Relaxed crystal structures

ZrOs (Pm-3m), relaxed in LDA:
{"group": "Pm-3m", "cell": {"a": 3.226}, "sites": [["Zr", "1a", 0, 0, 0], ["Os", "1b", 0.5, 0.5, 0.5]]}

Zr11Os4 (Fm-3m), relaxed in r2SCAN:
{"group": "Fm-3m", "cell": {"a": 13.474}, "sites": [["Zr", "24e", 0.2, 0, 0], ["Zr", "32f", 0.163, 0.163, 0.163], ["Zr", "32f", 0.3833, 0.3833, 0.3833], ["Os", "4a", 0, 0, 0], ["Os", "4b", 0.5, 0.5, 0.5], ["Os", "24d", 0, 0.25, 0.25]]}
